Relaxed point defects in HoH2I (R-3m)

Each is one defect in a periodic cell, named by the atoms that it adds and removes. Nearby atoms may have rearranged, and its site needn't be the most stable one. Unless it was free, the lattice is the bulk crystal's, which may come from another functional.

I in place of one Ho atom (H28Ho13I15, charge +1, atomic moments summing to 0.8 μB), relaxed in r2SCAN+rVV10:
56
Lattice="-9.5361 -3.3034 0 -7.6289 6.6068 0 -1.9072 -1.1011 -10.9731" pbc="T T T"
I -9.461 -3.276 -9.3
I -9.57 3.145 -9.339
I -15.269 0.01 -9.206
I -11.482 -0.043 -9.206
I -7.64 -0.008 -9.237
I -3.883 0.054 -9.234
I -13.263 3.346 -9.114
Ho -9.548 -1.153 -7.072
Ho -15.263 2.205 -7.068
Ho -7.685 2.178 -7.06
I -9.581 5.397 -7.117
Ho -13.424 -1.104 -7.01
Ho -5.824 -0.978 -7.012
H -9.513 0.991 -7.008
H -5.811 1.171 -6.957
Ho -11.396 2.04 -7.018
H -7.504 4.338 -6.923
H -7.58 -2.206 -6.838
H -11.479 -2.005 -6.831
H -13.349 1.137 -6.809
H -11.093 4.685 -6.664
H -9.371 -3.254 -6.096
H -7.624 0.005 -6.116
H -11.421 0.052 -6.096
H -5.715 3.333 -6.09
H -13.048 3.495 -6.106
H -4.156 0.17 -6.019
H -9.579 2.897 -6.03
H -9.426 5.329 -5.33
H -9.523 -1.126 -4.857
H -15.181 2.273 -4.87
H -13.392 -1.071 -4.809
H -5.803 -1.06 -4.81
H -11.466 2.132 -4.808
H -7.654 2.173 -4.832
H -11.38 4.451 -4.288
H -7.722 4.463 -4.272
H -11.469 -2.316 -4.21
H -9.57 1.038 -4.074
H -7.605 -2.181 -4.011
H -13.366 1.102 -4.025
H -5.779 1.137 -4.046
Ho -9.448 -3.228 -3.923
Ho -11.479 -0.021 -3.912
Ho -7.642 0.004 -3.889
Ho -3.933 0.074 -3.89
Ho -9.548 3.169 -3.911
Ho -13.325 3.316 -3.937
Ho -5.736 3.335 -3.912
I -9.552 5.495 -1.869
I -15.282 2.202 -1.767
I -11.466 2.198 -1.757
I -7.638 2.214 -1.753
I -9.571 -1.098 -1.747
I -5.731 -1.104 -1.749
I -3.839 2.211 -1.74

I in place of one Ho atom (H28Ho13I15, charge -1, atomic moments summing to 0.6 μB), loosely relaxed in r2SCAN+rVV10:
56
Lattice="-9.5361 -3.3034 0 -7.6289 6.6068 0 -1.9072 -1.1011 -10.9731" pbc="T T T"
I -7.642 0.008 -9.358
I -15.27 0.025 -9.294
I -11.46 -0.028 -9.275
I -13.325 3.305 -9.303
I -9.586 -3.314 -9.163
I -3.787 -0.02 -9.186
I -9.528 3.358 -9.192
H -7.595 -2.122 -7.155
H -9.474 1.046 -7.197
H -5.826 1.101 -7.153
Ho -13.427 -1.127 -7.121
Ho -9.519 -1.07 -7.12
Ho -5.756 -1.082 -7.142
Ho -11.397 2.153 -7.127
Ho -7.626 2.201 -7.136
Ho -15.23 2.26 -7.131
H -13.338 1.093 -6.896
H -11.784 4.206 -6.769
H -7.269 4.23 -6.755
H -11.459 -1.767 -6.675
H -7.639 0.008 -6.148
H -11.186 0.257 -6.107
H -4.378 0.308 -6.051
H -5.608 3.076 -6.121
H -13.576 3.341 -6.13
H -8.996 -2.992 -6.041
H -9.533 2.639 -6.033
I -9.55 5.49 -5.959
H -13.323 -1.056 -4.9
H -9.502 -1.068 -4.876
H -5.786 -1.088 -4.887
H -15.225 2.152 -4.893
H -11.502 2.209 -4.883
H -7.607 2.165 -4.885
H -9.514 5.533 -4.2
H -11.443 -2.199 -4.05
H -7.568 -2.178 -4.102
H -9.549 1.027 -4.111
H -13.356 1.091 -4.092
H -5.784 1.137 -4.12
H -7.624 4.384 -4.057
Ho -9.376 -3.215 -3.996
Ho -11.455 -0.029 -4.013
Ho -7.629 0.003 -3.96
Ho -3.969 0.08 -3.998
Ho -9.55 3.121 -4.005
Ho -13.324 3.298 -3.994
Ho -5.732 3.327 -3.997
H -11.483 4.401 -4.045
I -9.541 5.492 -1.946
I -9.547 -1.097 -1.796
I -5.733 -1.109 -1.802
I -15.244 2.203 -1.8
I -11.444 2.158 -1.811
I -7.637 2.2 -1.805
I -3.847 2.21 -1.811

I in place of one Ho atom (H28Ho13I15, charge -3, atomic moments summing to 0.7 μB), loosely relaxed in r2SCAN+rVV10:
56
Lattice="-9.5361 -3.3034 0 -7.6289 6.6068 0 -1.9072 -1.1011 -10.9731" pbc="T T T"
I -7.619 0.013 -9.426
I -11.486 -0.029 -9.294
I -15.249 0.051 -9.308
I -13.334 3.269 -9.288
I -9.534 -3.296 -9.233
I -3.801 0.001 -9.227
I -9.5 3.329 -9.234
H -9.451 1.038 -7.282
H -7.587 -2.101 -7.24
Ho -9.5 -1.064 -7.156
Ho -5.755 -1.082 -7.17
H -5.821 1.093 -7.238
Ho -7.625 2.181 -7.166
Ho -13.456 -1.152 -7.128
Ho -11.361 2.152 -7.143
Ho -15.24 2.289 -7.121
H -13.318 1.084 -6.895
H -11.45 -1.694 -6.671
H -11.824 4.183 -6.748
H -7.222 4.191 -6.743
H -7.63 0.012 -6.166
H -11.114 0.31 -6.107
H -5.582 3.016 -6.117
H -13.667 3.339 -6.12
I -9.534 5.506 -6.102
H -8.953 -2.962 -6.034
H -4.393 0.305 -6.034
H -9.543 2.631 -6.031
H -13.248 -1.06 -4.927
H -9.547 -1.058 -4.902
H -5.783 -1.148 -4.909
H -15.282 2.085 -4.909
H -7.589 2.191 -4.907
H -11.564 2.28 -4.926
H -5.739 1.097 -4.152
Ho -9.515 -3.298 -4.06
H -7.637 -2.206 -4.123
Ho -11.442 -0.021 -4.057
H -13.367 1.095 -4.11
H -9.548 1.092 -4.143
Ho -9.549 3.282 -4.056
H -11.441 -2.219 -3.983
Ho -7.633 0.003 -3.991
Ho -3.829 0.001 -4.037
Ho -13.347 3.309 -4.035
Ho -5.744 3.317 -4.033
H -11.461 4.415 -3.989
H -7.658 4.389 -3.98
H -9.516 5.494 -3.543
I -11.458 2.164 -1.852
I -3.853 2.2 -1.857
I -9.55 -1.114 -1.843
I -5.738 -1.108 -1.838
I -15.266 2.218 -1.834
I -7.646 2.21 -1.846
I -9.556 5.506 -1.312

H in place of one Ho atom (H29Ho13I14, charge -2), loosely relaxed in r2SCAN+rVV10:
56
Lattice="-9.5361 -3.3034 0 -7.6289 6.6068 0 -1.9072 -1.1011 -10.9731" pbc="T T T"
I -7.601 0.001 -9.287
I -9.522 -3.316 -9.189
I -15.246 0.032 -9.246
I -11.432 -0.015 -9.236
I -3.768 -0.004 -9.191
I -13.298 3.319 -9.223
I -9.509 3.332 -9.196
Ho -13.363 -1.144 -7.094
Ho -9.528 -1.143 -7.101
Ho -5.67 -1.061 -7.099
H -9.473 1.042 -7.069
H -5.765 1.125 -7.059
Ho -15.262 2.239 -7.079
Ho -11.37 2.201 -7.085
Ho -7.651 2.224 -7.116
H -7.562 -2.144 -7
H -13.306 1.105 -6.941
H -11.433 -1.958 -6.678
H -7.404 4.291 -6.691
H -11.542 4.338 -6.645
H -9.26 -3.15 -6.063
H -7.598 0.021 -6.121
H -11.313 0.196 -6.106
H -4.095 0.177 -6.061
H -9.518 2.951 -6.068
H -5.552 3.196 -6.105
H -13.467 3.272 -6.111
H -10.168 5.117 -5.783
H -9.586 5.447 -5.316
H -13.295 -1.075 -4.855
H -9.518 -1.084 -4.853
H -5.751 -1.103 -4.858
H -7.605 2.194 -4.862
H -15.267 2.186 -4.847
H -11.486 2.243 -4.849
H -11.431 -2.3 -4.13
H -7.601 -2.177 -4.082
H -13.361 1.11 -4.101
H -9.556 1.092 -4.12
H -5.734 1.124 -4.114
H -7.732 4.473 -4.145
Ho -9.428 -3.229 -3.981
Ho -11.457 -0.019 -4.012
Ho -7.623 0.03 -3.982
Ho -3.885 0.049 -3.989
Ho -9.559 3.237 -4.012
Ho -13.32 3.319 -3.995
Ho -5.743 3.347 -4.013
H -11.434 4.438 -4.041
I -9.537 5.506 -1.879
I -9.547 -1.082 -1.808
I -5.737 -1.089 -1.808
I -15.255 2.211 -1.807
I -11.448 2.192 -1.815
I -7.643 2.232 -1.83
I -3.842 2.22 -1.829

H in place of one Ho atom (H29Ho13I14, charge -1, atomic moments summing to 0.7 μB), loosely relaxed in r2SCAN+rVV10:
56
Lattice="-9.5361 -3.3034 0 -7.6289 6.6068 0 -1.9072 -1.1011 -10.9731" pbc="T T T"
I -7.62 0.003 -9.271
I -9.558 -3.318 -9.207
I -15.248 0.012 -9.244
I -11.432 0.003 -9.236
I -3.773 0.005 -9.193
I -13.328 3.335 -9.236
I -9.52 3.348 -9.207
Ho -13.336 -1.125 -7.081
Ho -9.54 -1.149 -7.092
Ho -5.673 -1.061 -7.093
Ho -15.283 2.221 -7.081
Ho -11.389 2.217 -7.08
Ho -7.653 2.229 -7.102
H -7.581 -2.164 -6.981
H -9.508 1.035 -7.009
H -5.774 1.132 -7.002
H -13.342 1.115 -6.919
H -11.442 -1.993 -6.699
H -11.546 4.344 -6.671
H -7.458 4.302 -6.726
H -9.272 -3.167 -6.072
H -7.607 0.008 -6.134
H -11.405 0.151 -6.124
H -4.092 0.179 -6.079
H -9.524 2.956 -6.077
H -5.606 3.232 -6.121
H -13.436 3.284 -6.135
H -10.144 5.124 -5.766
H -9.561 5.456 -5.306
H -13.325 -1.067 -4.863
H -9.509 -1.082 -4.866
H -5.74 -1.093 -4.87
H -15.231 2.202 -4.862
H -11.463 2.214 -4.858
H -7.597 2.187 -4.872
H -7.693 4.465 -4.161
H -11.423 -2.284 -4.148
H -7.584 -2.177 -4.083
H -13.347 1.107 -4.092
H -9.541 1.086 -4.111
H -5.726 1.125 -4.102
H -11.423 4.427 -4.078
Ho -9.417 -3.226 -3.968
Ho -11.447 -0.012 -3.993
Ho -7.612 0.024 -3.969
Ho -3.875 0.049 -3.994
Ho -9.539 3.234 -4.003
Ho -13.311 3.316 -3.981
Ho -5.723 3.337 -3.989
I -9.524 5.511 -1.9
I -9.532 -1.078 -1.803
I -5.713 -1.091 -1.808
I -15.233 2.214 -1.804
I -11.43 2.191 -1.812
I -7.624 2.225 -1.82
I -3.821 2.212 -1.818

Ho in place of one I atom (H28Ho15I13, charge +2), loosely relaxed in r2SCAN+rVV10:
56
Lattice="-9.5361 -3.3034 0 -7.6289 6.6068 0 -1.9072 -1.1011 -10.9731" pbc="T T T"
I -3.838 0.026 -9.285
I -13.327 3.322 -9.289
I -9.521 3.269 -9.305
I -9.528 -3.295 -9.227
I -15.239 -0.01 -9.196
I -11.455 -0.001 -9.196
I -7.623 -0.002 -9.195
Ho -9.548 -1.095 -7.062
Ho -15.278 2.185 -7.067
Ho -11.458 2.2 -7.05
Ho -9.535 5.499 -7.077
Ho -13.345 -1.073 -7.018
Ho -5.737 -1.125 -7.048
Ho -7.592 2.171 -7.032
H -11.43 4.413 -7.004
H -11.45 -2.21 -6.942
H -7.622 -2.212 -6.889
H -13.345 1.118 -6.857
H -9.526 1.128 -6.926
H -5.686 1.091 -6.921
H -7.636 4.389 -6.949
H -9.548 -3.325 -6.184
H -11.438 -0.005 -6.107
H -7.617 0.006 -6.107
H -3.807 -0.008 -6.141
H -13.323 3.319 -6.137
H -9.546 3.319 -6.148
H -5.728 3.3 -6.102
H -5.771 -1.137 -4.859
H -15.284 2.197 -4.857
H -11.496 2.178 -4.857
H -9.553 5.5 -4.858
H -13.374 -1.088 -4.833
H -9.554 -1.119 -4.85
H -7.648 2.188 -4.844
H -11.464 -2.195 -4.076
H -5.749 1.075 -4.06
H -11.472 4.396 -4.092
H -7.647 4.389 -4.063
Ho -9.588 -3.326 -4.037
H -7.667 -2.218 -3.987
H -13.422 1.093 -3.97
H -9.564 1.068 -4.02
Ho -11.482 0.02 -3.914
Ho -7.632 -0.019 -3.919
Ho -3.767 -0.03 -3.929
Ho -13.381 3.32 -3.931
Ho -5.758 3.256 -3.91
Ho -9.553 3.355 -3.929
I -5.703 -1.118 -1.753
I -11.482 2.252 -1.757
I -9.613 -1.202 -1.666
I -3.793 2.103 -1.717
I -15.395 2.153 -1.658
I -7.72 2.233 -1.73
Ho -8.802 5.962 -0.734

Ho in place of one I atom (H28Ho15I13, charge +4), relaxed in r2SCAN+rVV10:
56
Lattice="-9.5361 -3.3034 0 -7.6289 6.6068 0 -1.9072 -1.1011 -10.9731" pbc="T T T"
Ho -5.64 -1.134 -10.97
I -7.666 0.021 -9.342
I -3.635 0.034 -9.285
I -13.272 3.145 -9.301
I -9.465 3.276 -9.25
I -9.483 -3.343 -9.239
I -15.214 -0.011 -9.247
I -11.389 -0.04 -9.249
Ho -9.529 -1.169 -7.087
Ho -13.322 -1.054 -7.079
Ho -5.685 -1.139 -7.063
Ho -11.332 2.137 -7.085
Ho -15.236 2.171 -7.071
Ho -7.559 2.197 -7.081
Ho -9.445 5.433 -7.065
H -7.565 -2.211 -7.048
H -13.286 1.121 -6.954
H -9.431 1.051 -6.994
H -5.668 1.062 -7.039
H -11.423 -2.246 -6.87
H -11.397 4.392 -6.942
H -7.562 4.372 -6.831
H -9.448 -3.31 -6.163
H -11.378 0.002 -6.155
H -7.561 -0.027 -6.174
H -3.827 0.002 -6.231
H -9.489 3.25 -6.176
H -13.325 3.294 -6.18
H -5.65 3.266 -6.141
H -13.275 -1.142 -4.874
H -9.545 -1.148 -4.892
H -5.662 -1.13 -4.888
H -15.247 2.162 -4.88
H -11.431 2.204 -4.892
H -7.614 2.212 -4.892
H -9.541 5.483 -4.862
H -7.562 -2.195 -4.154
H -9.53 1.075 -4.21
Ho -3.85 0.032 -4.114
H -13.338 1.039 -4.082
H -5.726 1.104 -4.133
Ho -9.428 -3.267 -3.992
Ho -11.387 -0.028 -3.976
Ho -7.639 0.027 -3.992
Ho -13.301 3.227 -3.981
Ho -9.524 3.229 -4.013
Ho -5.777 3.339 -3.96
H -11.376 4.434 -3.951
H -7.694 4.438 -3.996
H -11.431 -2.323 -3.894
I -9.518 -1.151 -1.787
I -5.733 -1.16 -1.789
I -15.298 2.196 -1.78
I -11.393 2.209 -1.796
I -7.675 2.23 -1.801
I -3.78 2.264 -1.774

Ho in place of one I atom (H28Ho15I13, charge -2), relaxed in r2SCAN+rVV10:
56
Lattice="-9.5361 -3.3034 0 -7.6289 6.6068 0 -1.9072 -1.1011 -10.9731" pbc="T T T"
I -3.799 0.028 -9.309
I -13.329 3.327 -9.284
I -9.529 3.313 -9.327
I -9.492 -3.273 -9.242
I -15.229 0.02 -9.222
I -11.427 0.019 -9.216
I -7.598 0.015 -9.228
H -11.414 4.422 -7.091
Ho -9.532 5.507 -7.108
H -11.416 -2.195 -7.002
H -7.569 -2.189 -6.956
Ho -13.344 -1.105 -7.024
Ho -9.516 -1.091 -7.036
Ho -5.636 -1.056 -7.01
H -13.324 1.133 -6.951
H -9.502 1.12 -7.026
H -5.69 1.121 -7.03
Ho -15.258 2.213 -7.024
Ho -11.391 2.249 -7.017
Ho -7.611 2.193 -7.038
H -7.609 4.413 -7.022
H -9.5 -3.311 -6.153
H -3.768 0.008 -6.219
H -9.51 3.332 -6.248
H -11.416 -0.006 -6.142
H -7.634 -0.007 -6.125
H -13.342 3.304 -6.147
H -5.712 3.303 -6.119
H -13.365 -1.064 -4.859
H -9.587 -1.094 -4.877
H -15.215 2.221 -4.862
H -7.595 2.16 -4.867
H -9.536 5.501 -4.935
H -5.632 -1.148 -4.831
H -11.477 2.311 -4.848
H -11.481 -2.198 -4.073
H -7.627 -2.173 -4.057
Ho -9.526 3.261 -4.095
H -7.619 4.369 -4.086
Ho -9.651 -3.37 -3.971
Ho -11.426 -0.034 -3.985
Ho -3.833 0.017 -4.035
H -13.352 1.094 -4.01
H -9.549 1.056 -4.015
Ho -13.398 3.3 -3.971
Ho -7.639 0.041 -3.949
H -5.775 1.11 -3.922
Ho -5.711 3.271 -3.93
H -11.111 4.559 -3.409
I -9.556 -1.161 -1.782
I -15.321 2.209 -1.774
I -5.66 -1.078 -1.668
I -11.468 2.196 -1.696
I -3.771 2.159 -1.735
I -7.717 2.312 -1.713
Ho -10.185 4.973 -1.423

Ho in place of one I atom (H28Ho15I13, charge +3, atomic moments summing to 0.5 μB), loosely relaxed in r2SCAN+rVV10:
56
Lattice="-9.5361 -3.3034 0 -7.6289 6.6068 0 -1.9072 -1.1011 -10.9731" pbc="T T T"
I -7.504 -0.07 -9.393
I -3.636 0.014 -9.284
I -13.255 3.153 -9.288
I -9.453 3.261 -9.254
I -9.468 -3.352 -9.233
I -15.167 -0.029 -9.237
I -11.354 -0.038 -9.245
Ho -9.488 -1.163 -7.101
Ho -13.291 -1.076 -7.067
Ho -5.663 -1.144 -7.078
Ho -11.324 2.14 -7.073
Ho -15.232 2.163 -7.063
Ho -7.544 2.164 -7.104
Ho -9.45 5.434 -7.06
H -7.548 -2.222 -7.008
H -9.424 1.051 -6.992
H -5.637 1.06 -6.99
H -11.385 4.376 -6.996
H -11.39 -2.244 -6.92
H -13.274 1.111 -6.937
H -7.558 4.356 -6.857
H -11.376 -0.005 -6.151
H -7.562 -0.021 -6.185
H -3.771 -0.036 -6.197
H -13.313 3.301 -6.171
H -9.499 3.265 -6.154
H -9.461 -3.318 -6.148
H -5.654 3.274 -6.143
H -13.326 -1.12 -4.867
H -9.547 -1.124 -4.895
H -5.713 -1.101 -4.888
H -15.261 2.175 -4.874
H -11.457 2.197 -4.883
H -7.62 2.205 -4.902
H -9.541 5.498 -4.831
H -9.554 1.105 -4.168
H -7.62 -2.191 -4.105
H -13.371 1.064 -4.054
H -5.743 1.106 -4.06
Ho -9.529 -3.273 -3.972
H -11.466 -2.231 -4.004
Ho -11.423 0.002 -3.973
Ho -7.659 0.033 -3.986
Ho -3.835 0.022 -4.042
Ho -13.348 3.264 -3.973
Ho -9.562 3.302 -3.983
Ho -5.793 3.329 -3.95
H -11.452 4.423 -4.044
H -7.691 4.429 -4.04
I -9.576 -1.138 -1.774
I -15.343 2.224 -1.78
I -7.718 2.235 -1.794
I -11.435 2.25 -1.78
I -5.782 -1.12 -1.742
I -3.829 2.271 -1.726
Ho -3.38 -0.245 -0.273

Ho in place of one I atom (H28Ho15I13, charge +1, atomic moments summing to 0.8 μB), relaxed in r2SCAN+rVV10:
56
Lattice="-9.5361 -3.3034 0 -7.6289 6.6068 0 -1.9072 -1.1011 -10.9731" pbc="T T T"
I -3.831 -0.001 -9.281
I -13.35 3.306 -9.253
I -9.54 3.284 -9.295
I -9.525 -3.296 -9.226
I -15.249 -0.013 -9.192
I -11.451 -0.005 -9.19
I -7.63 -0.002 -9.195
Ho -9.547 -1.112 -7.052
Ho -15.289 2.188 -7.054
Ho -9.536 5.497 -7.081
Ho -13.351 -1.091 -7.021
Ho -5.734 -1.123 -7.044
Ho -11.459 2.198 -7.045
Ho -7.611 2.177 -7.032
H -11.437 4.409 -6.971
H -7.64 4.385 -6.952
H -11.452 -2.211 -6.942
H -7.625 -2.213 -6.897
H -13.349 1.108 -6.853
H -9.529 1.115 -6.918
H -5.701 1.094 -6.925
H -9.559 -3.331 -6.193
H -11.434 -0.011 -6.105
H -7.615 0.004 -6.107
H -3.813 -0.002 -6.137
H -13.329 3.316 -6.133
H -9.547 3.314 -6.143
H -5.733 3.298 -6.1
H -5.763 -1.132 -4.858
H -15.269 2.207 -4.855
H -11.503 2.175 -4.857
H -9.559 5.496 -4.862
H -13.364 -1.084 -4.836
H -9.542 -1.11 -4.848
H -7.643 2.195 -4.846
H -11.457 -2.196 -4.062
H -11.479 4.389 -4.075
H -7.638 4.398 -4.05
Ho -9.548 -3.304 -4.004
H -7.642 -2.199 -4.001
H -13.411 1.093 -3.969
H -9.561 1.079 -4.028
H -5.744 1.084 -4.047
Ho -3.763 -0.051 -3.917
Ho -11.467 0.013 -3.911
Ho -7.631 -0.008 -3.919
Ho -13.384 3.313 -3.933
Ho -5.749 3.267 -3.902
Ho -9.56 3.38 -3.923
I -5.719 -1.123 -1.752
I -11.482 2.247 -1.759
I -9.587 -1.176 -1.671
I -3.789 2.108 -1.716
I -15.363 2.167 -1.668
I -7.715 2.248 -1.73
Ho -8.862 5.928 -0.937

Ho in place of one I atom (H28Ho15I13, charge -1, atomic moments summing to 0.8 μB), relaxed in r2SCAN+rVV10:
56
Lattice="-9.5361 -3.3034 0 -7.6289 6.6068 0 -1.9072 -1.1011 -10.9731" pbc="T T T"
I -3.81 0.028 -9.306
I -13.341 3.317 -9.278
I -9.537 3.309 -9.326
I -9.509 -3.283 -9.238
I -15.236 0.005 -9.22
I -11.426 0.012 -9.225
I -7.599 0.019 -9.205
Ho -13.328 -1.09 -7.053
Ho -7.619 2.203 -7.056
H -11.425 4.415 -7.103
Ho -9.552 5.505 -7.108
H -11.423 -2.2 -7.008
H -7.576 -2.194 -6.954
Ho -9.528 -1.099 -7.043
Ho -5.65 -1.095 -7.028
H -13.326 1.137 -6.967
H -9.518 1.128 -6.997
Ho -15.264 2.209 -7.036
Ho -11.416 2.246 -7.04
H -7.618 4.408 -6.993
H -5.684 1.113 -6.935
H -9.508 -3.309 -6.153
H -3.773 0.005 -6.205
H -13.343 3.306 -6.152
H -9.512 3.324 -6.23
H -11.429 -0.014 -6.146
H -7.629 -0.005 -6.117
H -5.709 3.317 -6.124
H -13.363 -1.066 -4.88
H -9.564 -1.093 -4.877
H -15.211 2.221 -4.865
H -7.601 2.163 -4.88
H -11.457 2.316 -4.861
H -9.545 5.509 -4.921
H -5.623 -1.154 -4.841
H -11.459 -2.189 -4.084
H -7.62 -2.178 -4.063
Ho -9.519 3.306 -4.06
H -7.605 4.38 -4.13
Ho -9.622 -3.348 -3.967
Ho -11.43 -0.026 -3.985
Ho -7.646 0.024 -3.952
Ho -3.763 0 -4.014
H -13.343 1.1 -4.019
H -9.551 1.076 -4.042
H -5.751 1.098 -3.989
Ho -13.378 3.307 -3.969
Ho -5.698 3.29 -3.932
H -11.106 4.568 -3.366
I -9.555 -1.147 -1.787
I -3.762 2.146 -1.751
I -15.321 2.198 -1.782
I -5.695 -1.08 -1.656
I -11.475 2.188 -1.686
I -7.691 2.3 -1.735
Ho -10.237 4.981 -1.358

Ho in place of one H atom (H27Ho15I14, charge +2), loosely relaxed in r2SCAN+rVV10:
56
Lattice="-9.5361 -3.3034 0 -7.6289 6.6068 0 -1.9072 -1.1011 -10.9731" pbc="T T T"
Ho -11.426 4.485 -10.055
I -13.652 3.087 -9.258
I -9.595 -3.306 -9.153
I -7.559 -0.066 -9.178
I -11.38 0.082 -9.152
I -3.781 0.466 -9.227
I -9.207 3.086 -9.244
I -15.249 0.025 -9.101
Ho -9.522 -1.102 -6.995
Ho -5.694 -1.124 -7.023
Ho -11.428 2.234 -7.021
Ho -9.56 5.498 -7.007
H -7.596 -2.217 -6.859
Ho -13.3 -0.942 -6.913
Ho -7.524 2.102 -6.935
Ho -15.364 2.177 -6.923
H -11.451 -2.191 -6.822
H -9.495 1.134 -6.847
H -5.612 1.092 -6.815
H -13.351 1.202 -6.809
H -7.663 4.356 -6.811
H -3.802 -0.196 -6.158
H -9.688 3.389 -6.168
H -9.488 -3.289 -6.083
H -11.432 -0.003 -6.056
H -7.629 0.018 -6.064
H -13.194 3.402 -6.132
H -5.706 3.316 -6.021
H -9.52 5.524 -4.851
H -13.37 -1.132 -4.787
H -9.548 -1.118 -4.813
H -5.759 -1.081 -4.848
H -15.25 2.209 -4.784
H -11.448 2.161 -4.844
H -7.679 2.204 -4.805
H -5.777 1.119 -4.058
H -11.452 4.4 -4.148
H -11.465 -2.222 -4.023
H -7.623 -2.204 -4.048
Ho -3.88 0.029 -3.977
H -13.369 1.077 -4.033
H -9.556 1.057 -4.044
Ho -9.555 3.228 -3.982
H -7.651 4.404 -4.037
Ho -9.5 -3.269 -3.917
Ho -11.449 -0.016 -3.857
Ho -7.64 -0.013 -3.865
Ho -13.339 3.301 -3.903
Ho -5.738 3.317 -3.822
I -9.579 5.456 -1.957
I -5.711 -1.115 -1.761
I -11.454 2.2 -1.751
I -9.554 -1.124 -1.712
I -15.27 2.209 -1.715
I -7.671 2.193 -1.731
I -3.833 2.179 -1.717

Ho in place of one H atom (H27Ho15I14, charge +4), loosely relaxed in r2SCAN+rVV10:
56
Lattice="-9.5361 -3.3034 0 -7.6289 6.6068 0 -1.9072 -1.1011 -10.9731" pbc="T T T"
Ho -11.549 4.516 -10.436
I -9.563 -3.271 -9.189
I -15.281 0 -9.173
I -11.445 0.024 -9.184
I -7.635 0.003 -9.191
I -9.423 3.218 -9.183
I -3.816 0.284 -9.089
I -13.561 3.176 -9.126
Ho -9.545 -1.086 -7.023
Ho -15.414 2.124 -6.956
Ho -11.436 2.08 -6.955
Ho -7.513 2.117 -6.975
Ho -9.445 5.585 -6.965
Ho -5.854 -1.054 -6.949
Ho -13.351 -0.906 -6.94
H -7.704 4.317 -6.854
H -7.64 -2.27 -6.791
H -11.511 -2.156 -6.775
H -5.61 1.1 -6.759
H -13.399 1.229 -6.777
H -9.487 1.152 -6.785
H -3.835 -0.455 -6.166
H -9.885 3.507 -6.172
H -9.561 -3.332 -6.135
H -11.464 0.049 -6.074
H -7.591 -0.018 -6.085
H -12.975 3.521 -6.116
H -5.734 3.322 -6.04
H -9.511 -1.122 -4.854
H -9.493 5.571 -4.875
H -13.366 -1.136 -4.821
H -5.774 -1.055 -4.819
H -11.412 2.109 -4.822
H -7.672 2.164 -4.845
H -15.197 2.263 -4.833
H -11.422 4.39 -4.159
H -7.609 4.408 -4.138
H -11.433 -2.216 -4.029
H -7.564 -2.176 -3.991
Ho -3.874 0.034 -3.99
H -9.535 1.018 -4.005
H -13.335 1.067 -4.01
H -5.764 1.127 -4.023
Ho -9.537 3.166 -4.005
Ho -9.423 -3.229 -3.932
Ho -13.307 3.303 -3.862
Ho -11.426 -0.033 -3.802
Ho -7.611 -0.006 -3.802
Ho -5.709 3.309 -3.794
I -9.506 5.435 -2.164
I -9.529 -1.139 -1.663
I -5.649 -1.111 -1.715
I -15.255 2.196 -1.704
I -11.414 2.206 -1.717
I -7.649 2.213 -1.706
I -3.788 2.157 -1.674

Ho in place of one H atom (H27Ho15I14, charge -2), loosely relaxed in r2SCAN+rVV10:
56
Lattice="-9.5361 -3.3034 0 -7.6289 6.6068 0 -1.9072 -1.1011 -10.9731" pbc="T T T"
I -13.332 -2.18 -10.056
Ho -3.816 -1.531 -9.563
I -9.678 -3.28 -9.178
I -7.492 -0.041 -9.204
I -13.51 3.16 -9.219
I -9.365 3.184 -9.2
I -15.378 0.193 -9.129
I -11.271 0.194 -9.11
Ho -13.342 -1.208 -7.109
H -7.655 -2.256 -6.976
Ho -9.496 -1.098 -7.004
H -5.658 1.054 -7.029
Ho -7.545 2.171 -6.952
H -11.413 -2.2 -6.89
Ho -5.739 -1.188 -6.865
H -9.451 1.109 -6.871
Ho -15.36 2.194 -6.908
Ho -11.437 2.211 -6.93
H -7.626 4.338 -6.898
H -13.354 1.067 -6.827
Ho -9.512 5.435 -6.832
H -9.519 -3.312 -6.066
H -3.813 -0.071 -6.123
H -11.365 -0.001 -6.108
H -7.584 -0.014 -6.087
H -5.731 3.243 -6.097
H -13.311 3.282 -6.082
H -9.605 3.284 -6.088
H -13.333 -1.139 -4.909
H -9.532 -1.126 -4.852
H -15.315 2.153 -4.767
H -11.466 2.157 -4.78
H -7.634 2.22 -4.81
H -5.69 -1.158 -4.726
H -9.587 5.455 -4.684
H -13.387 1.076 -4.067
H -9.547 1.07 -4.072
H -5.745 1.054 -4.066
H -11.454 -2.268 -4.032
H -7.619 -2.256 -3.973
Ho -11.459 -0.055 -3.971
Ho -7.607 -0.07 -3.955
Ho -5.775 3.27 -3.954
Ho -9.503 -3.375 -3.922
Ho -3.841 -0.083 -3.926
Ho -13.318 3.3 -3.906
Ho -9.569 3.295 -3.934
H -7.675 4.372 -3.853
H -11.455 4.361 -3.799
I -9.489 -1.119 -1.888
I -3.905 2.17 -1.888
I -5.73 -1.136 -1.688
I -11.452 2.081 -1.705
I -7.648 2.149 -1.74
I -15.256 2.156 -1.711
I -9.547 5.487 -1.639
